Relaxed crystal structures

VTcCl6 (R3), relaxed in r2SCAN+U:
{"group": "R3", "cell": {"a": 6.099, "c": 18.159}, "sites": [["V", "3a", 0, 0, 0.3333], ["Tc", "3a", 0, 0, 0.6665], ["Cl", "9b", 0.3245, 0.3459, 0.4092], ["Cl", "9b", 0.022, 0.3451, 0.257]]}

VTcCl6 (P312), relaxed in r2SCAN+U:
{"group": "P312", "cell": {"a": 6.09, "c": 6.132}, "sites": [["V", "1a", 0, 0, 0], ["Tc", "1c", "1/3", "2/3", 0], ["Cl", "6l", 0.3244, 0.3453, 0.2254]]}

VReCl6 (P312), relaxed in r2SCAN+U:
{"group": "P312", "cell": {"a": 6.106, "c": 6.142}, "sites": [["V", "1a", 0, 0, 0], ["Re", "1c", "1/3", "2/3", 0], ["Cl", "6l", 0.3255, 0.3469, 0.2251]]}

VTcCl4F2 (C2/m), relaxed in r2SCAN+U:
{"group": "C2/m", "cell": {"a": 5.232, "b": 12.447, "c": 5.232, "beta": 99.09}, "sites": [["V", "2a", 0, 0, 0], ["Tc", "2d", 0, 0.5, 0.5], ["Cl", "8j", 0.2394, 0.3627, 0.7443], ["F", "4i", 0.251, 0, 0.7421]]}

NbVCl4F2 (C2/m), relaxed in r2SCAN+U:
{"group": "C2/m", "cell": {"a": 5.328, "b": 12.486, "c": 5.329, "beta": 97.81}, "sites": [["V", "2a", 0, 0, 0], ["Nb", "2d", 0, 0.5, 0.5], ["Cl", "8j", 0.2463, 0.362, 0.7484], ["F", "4i", 0.2569, 0, 0.7407]]}

VMoCl4F2 (C2/m), relaxed in r2SCAN+U:
{"group": "C2/m", "cell": {"a": 5.33, "b": 12.228, "c": 5.332, "beta": 96.76}, "sites": [["V", "2a", 0, 0, 0], ["Mo", "2d", 0, 0.5, 0.5], ["Cl", "8j", 0.2573, 0.3632, 0.7548], ["F", "4i", 0.2421, 0, 0.7615]]}

MoCl3 (P-31m), relaxed in r2SCAN+U:
{"group": "P-31m", "cell": {"a": 6.314, "c": 6.152}, "sites": [["Mo", "2c", "1/3", "2/3", 0], ["Cl", "6k", 0.3507, 0, 0.2268]]}

VTcCl5F (P1), relaxed in r2SCAN+U:
{"group": "P1", "cell": {"a": 6.096, "b": 5.951, "c": 6.092, "alpha": 95.13, "beta": 86.64, "gamma": 121.1}, "sites": [["V", "1a", 0, 0, 0], ["Tc", "1a", 0.3323, 0.6609, -0.0057], ["F", "1a", 0.2768, 0.3546, 0.1545], ["Cl", "1a", 0.6508, 0.9778, 0.2392], ["Cl", "1a", 0.0208, 0.6888, 0.2284], ["Cl", "1a", 0.655, 0.6448, 0.7702], ["Cl", "1a", 0.018, 0.3226, 0.7591], ["Cl", "1a", 0.3439, 0.9761, 0.7831]]}

VTcF6 (P312), relaxed in r2SCAN+U:
{"group": "P312", "cell": {"a": 5.38, "c": 4.693}, "sites": [["V", "1a", 0, 0, 0], ["Tc", "1c", "1/3", "2/3", 0], ["F", "6l", 0.3152, 0.3502, 0.2222]]}

VTcBr4Cl2 (C2), relaxed in r2SCAN+U:
{"group": "C2", "cell": {"a": 6.459, "b": 10.888, "c": 6.412, "beta": 88.43}, "sites": [["V", "2a", 0, 0, 0], ["Tc", "2a", 0, 0.3265, 0], ["Cl", "4c", 0.1361, 0.1684, 0.2153], ["Br", "4c", 0.6588, 0.986, 0.2302], ["Br", "4c", 0.1765, 0.8324, 0.2303]]}
